Relaxed surfaces of Zr4MgN6 (C2/m)

Miller indices refer to the conventional cell with roughly a = 5.5 Å, b = 9.9 Å, c = 5.5 Å, beta = 107.4°. A slab's termination, or an adsorbate's site, needn't be the most stable one. Unless it was free, the lattice is the bulk crystal's, which may come from another functional.

A (131) slab (5 Mg, 30 N and 20 Zr atoms), relaxed in r2SCAN:
55
Lattice="7.2805 0 0 -2.6517 8.4121 0 0 0 24.6689" pbc="T T F"
N 3.467 8.048 7.43
N 4.688 3.775 7.519
Zr 2.638 3.169 7.715
Zr 1.498 7.375 7.741
Zr 5.667 1.863 7.791
Zr 4.412 5.91 7.777
Mg 0.963 0.285 7.861
N 3.537 1.101 7.867
N 0.521 2.285 7.887
N 2.28 5.347 7.886
N -0.917 6.811 7.86
N 2.678 3.157 9.772
N 1.328 7.328 9.839
Zr -0.783 6.655 9.943
Zr 3.491 1.076 10.025
N 5.612 1.931 9.952
Zr 0.556 2.475 10.006
Zr 2.162 5.301 10.033
N 4.387 5.827 9.952
Mg 4.964 3.872 10.074
N 1.453 0.454 10.199
N 0.097 4.617 10.257
N 0.434 2.409 12.245
N -0.838 6.664 12.158
Zr 1.31 0.376 12.343
N 3.531 0.932 12.325
Zr 5.647 1.756 12.292
N 2.129 5.443 12.344
Zr 4.35 5.998 12.325
Mg 1.504 7.393 12.334
N 5.226 3.965 12.423
Zr 0.013 4.618 12.377
N 3.846 8.123 12.51
N 5.563 1.758 14.412
N 4.207 5.92 14.47
Zr 3.499 1.073 14.636
Mg 0.696 2.503 14.595
Zr 2.169 5.299 14.644
N 1.273 0.547 14.717
Zr 5.104 3.899 14.663
N 0.048 4.443 14.717
Zr 3.792 8.131 14.726
N 1.68 7.458 14.83
N 2.982 3.218 14.897
N 3.38 1.028 16.783
N 5.139 4.09 16.781
N 2.124 5.274 16.802
Mg 4.697 6.09 16.808
N 3.925 7.976 16.809
Zr 1.249 0.465 16.892
Zr -0.007 4.512 16.877
Zr 1.51 7.412 16.928
Zr 3.023 3.206 16.954
N 0.972 2.599 17.15
N -0.459 6.738 17.239

A (10-1) slab (5 Mg, 30 N and 20 Zr atoms), relaxed in r2SCAN:
55
Lattice="6.4881 0 0 0 9.907 0 0 0 24.1301" pbc="T T F"
N 4.908 0 7.446
Mg 3.237 4.953 7.612
N 1.613 0 7.747
Zr 6.459 1.658 7.748
N 1.699 3.015 7.707
N 1.699 6.892 7.707
Zr 6.459 8.249 7.748
Zr 3.269 1.6 7.785
N 4.808 3.021 7.754
N 4.808 6.886 7.754
Zr 3.269 8.307 7.785
N 3.247 4.953 9.713
Mg 1.581 0 9.841
N 0.039 1.855 9.813
Zr 1.621 3.384 9.813
Zr 1.621 6.523 9.813
N 0.039 8.052 9.813
N 3.191 1.857 9.87
Zr 4.858 3.361 9.855
Zr 4.858 6.546 9.855
N 3.191 8.05 9.87
N 6.469 4.953 10.022
N 1.613 0 11.895
N 4.901 3.032 12.049
N 4.901 6.875 12.049
Zr 3.229 1.617 12.065
Zr 6.473 1.583 12.065
N 1.558 3.032 12.081
Mg 6.473 4.953 12.065
N 1.558 6.875 12.081
Zr 3.229 8.29 12.065
Zr 6.473 8.324 12.065
N 4.846 0 12.235
N 6.478 4.953 14.108
Mg 4.877 0 14.289
N 3.268 1.857 14.26
N 6.42 1.855 14.317
Zr 1.601 3.361 14.275
Zr 4.838 3.384 14.317
Zr 1.601 6.546 14.275
Zr 4.838 6.523 14.317
N 3.268 8.05 14.26
N 6.42 8.052 14.317
N 3.211 4.953 14.417
Zr 3.19 1.6 16.345
Zr 3.19 8.307 16.345
N 4.846 0 16.383
Zr 6.487 1.658 16.382
N 1.65 3.021 16.376
N 4.759 3.015 16.423
N 1.65 6.886 16.376
N 4.759 6.892 16.423
Zr 6.487 8.249 16.382
Mg 3.222 4.953 16.518
N 1.551 0 16.684

A (11-1) slab (6 Mg, 36 N and 24 Zr atoms), relaxed in r2SCAN:
66
Lattice="5.6616 0 0 1.9272 12.4272 0 0 0 27.0867" pbc="T T F"
Mg 2.139 10.828 7.679
N 0.954 0.178 8.334
N 5.611 3.356 8.434
N 4.695 6.505 8.362
N 3.675 9.674 8.355
Zr 6.238 5.233 8.936
Zr 5.254 8.366 8.944
Zr 1.509 2.173 8.959
Zr 4.467 11.486 9.141
N 6.479 10.419 9.183
N 2.596 4.142 9.401
N 1.562 7.269 9.632
N 3.475 1.033 9.691
Zr 3.42 6.073 9.991
Zr 4.352 3.055 10.073
Zr 2.47 9.19 10.16
Zr 7.261 12.377 10.204
N 4.294 8.061 10.719
N 0.591 1.795 10.772
N 5.216 5.022 10.755
N 3.358 11.211 10.837
Mg 6.474 6.897 11.529
Mg 2.651 0.959 11.594
N 3.821 2.8 12.296
N 2.832 5.992 12.309
N 1.946 9.023 12.265
N 6.665 12.231 12.312
Zr 3.697 7.874 12.848
Zr 5.563 1.716 12.929
Zr 4.567 4.779 12.856
Zr 2.745 10.997 12.904
N 1.822 0.561 13.429
N 5.603 6.773 13.384
N 0.76 3.646 13.702
N 4.542 9.858 13.658
Zr 2.667 2.545 14.239
Zr 1.796 5.639 14.231
Zr 6.462 8.703 14.157
Zr 5.545 11.849 14.183
N 4.417 1.396 14.822
N 3.532 4.427 14.778
N 2.542 7.619 14.79
N 7.287 10.615 14.775
Mg 3.712 9.46 15.493
Mg 5.551 3.522 15.557
N 4.932 11.635 16.25
N 1.147 5.397 16.332
N 5.773 8.624 16.315
N 2.069 2.358 16.368
Zr 3.893 1.228 16.927
Zr 6.692 10.469 16.883
Zr 2.012 7.363 17.014
Zr 2.944 4.346 17.095
N 2.888 9.386 17.395
N 4.801 3.15 17.455
N 3.767 6.277 17.686
N 5.546 0 17.904
Zr 3.823 11.36 17.946
Zr 1.11 2.053 18.143
Zr 4.855 8.246 18.127
Zr 5.787 5.186 18.15
N 2.688 0.745 18.731
N 1.668 3.914 18.725
N 6.414 7.063 18.653
N 5.409 10.241 18.753
Mg 6.152 12.018 19.408
